Relaxed point defects in MgSiCu2Te4 (I-42m)

Each is one defect in a periodic cell, named by the atoms that it adds and removes. Nearby atoms may have rearranged, and its site needn't be the most stable one. Unless it was free, the lattice is the bulk crystal's, which may come from another functional.

Si in place of one Mg atom (Cu24Mg11Si13Te48, charge +2), relaxed in r2SCAN:
96
Lattice="-9.2041 -9.2041 -5.905 9.2041 -9.2041 -5.905 6.136 -6.136 11.8099" pbc="T T T"
Te 1.527 -16.885 -10.29
Cu -0.006 -15.386 -8.845
Te 1.443 -13.724 -7.478
Si 6.156 -12.257 -5.986
Si -0.001 -18.399 -5.856
Mg 3.099 -15.315 -5.851
Si -0.015 -12.304 -5.906
Mg -3.047 -9.208 -5.899
Mg 3.041 -9.214 -5.9
Te 7.663 -10.748 -4.389
Te 4.701 -19.862 -4.299
Te 1.442 -16.985 -4.305
Te -1.436 -13.71 -4.329
Te 4.81 -13.616 -4.307
Te 1.412 -10.878 -4.346
Te -4.716 -10.831 -4.3
Te -1.412 -7.564 -4.32
Te 4.706 -7.578 -4.296
Cu 3.075 -12.271 -2.968
Cu 0.004 -9.226 -2.953
Cu -3.077 -6.172 -2.953
Cu 3.077 -18.415 -2.926
Cu 0.003 -15.344 -2.945
Cu 6.14 -15.346 -2.938
Cu -3.068 -12.285 -2.939
Cu 9.205 -12.235 -2.95
Cu -6.183 -9.217 -2.934
Cu 6.174 -9.203 -2.946
Cu 3.056 -6.14 -2.923
Te 4.481 -16.754 -1.554
Te 1.657 -13.918 -1.586
Te 7.788 -13.907 -1.57
Te -1.654 -10.634 -1.574
Te 4.516 -10.646 -1.584
Te -4.52 -7.786 -1.551
Te 1.649 -7.806 -1.573
Te -1.633 -4.504 -1.604
Te 4.405 -4.413 -1.568
Te 10.616 -10.63 -1.524
Te 7.768 -7.775 -1.52
Mg 6.135 -18.392 0.006
Si 3.052 -15.329 0.016
Si 9.231 -15.335 0.007
Mg 0.016 -12.271 -0.017
Mg 6.142 -12.278 0.029
Si -3.083 -9.241 0.01
Si 3.096 -9.203 -0.002
Mg -0.005 -6.173 0
Mg 6.093 -6.103 0.011
Si -0.006 -0.011 0.001
Si 3.036 -3.047 0.095
Te -1.643 -13.931 1.537
Te 4.507 -20.055 1.614
Te 1.626 -16.789 1.577
Te 7.78 -16.74 1.568
Te 4.482 -13.927 1.592
Te 10.643 -13.912 1.603
Te 1.658 -10.626 1.555
Te 7.788 -10.631 1.606
Te -1.674 -7.797 1.571
Te 4.495 -7.777 1.573
Te 1.615 -4.506 1.6
Cu 9.18 -18.413 2.93
Cu 3.069 -12.267 2.945
Cu -0.005 -9.209 2.924
Cu 3.06 -18.406 2.978
Cu -0.036 -15.354 2.953
Cu 12.314 -15.357 2.951
Cu 6.139 -15.337 2.969
Cu -3.063 -12.327 2.956
Cu 9.201 -12.284 2.979
Cu 6.122 -9.214 2.965
Cu 3.056 -6.164 2.97
Te 4.72 -16.997 4.335
Te 10.839 -16.981 4.299
Te 1.422 -13.723 4.309
Te -1.444 -10.856 4.312
Te 10.938 -10.943 4.323
Te 1.411 -7.584 4.341
Te 7.569 -7.577 4.326
Te 4.71 -4.735 4.33
Te 13.794 -13.808 4.397
Te 7.545 -13.679 4.361
Te 4.691 -10.845 4.352
Si -0.037 -12.317 5.828
Si 6.123 -12.248 5.928
Mg 3.005 -9.265 5.934
Mg 9.238 -9.236 5.87
Si 6.14 -6.161 5.886
Mg 3.082 -3.092 5.918
Si 12.295 -12.299 5.998
Te 4.7 -7.586 7.443
Te 1.326 -10.96 7.5
Te 7.589 -10.83 7.486
Cu 6.138 -9.176 8.853
Te 7.67 -7.685 10.3
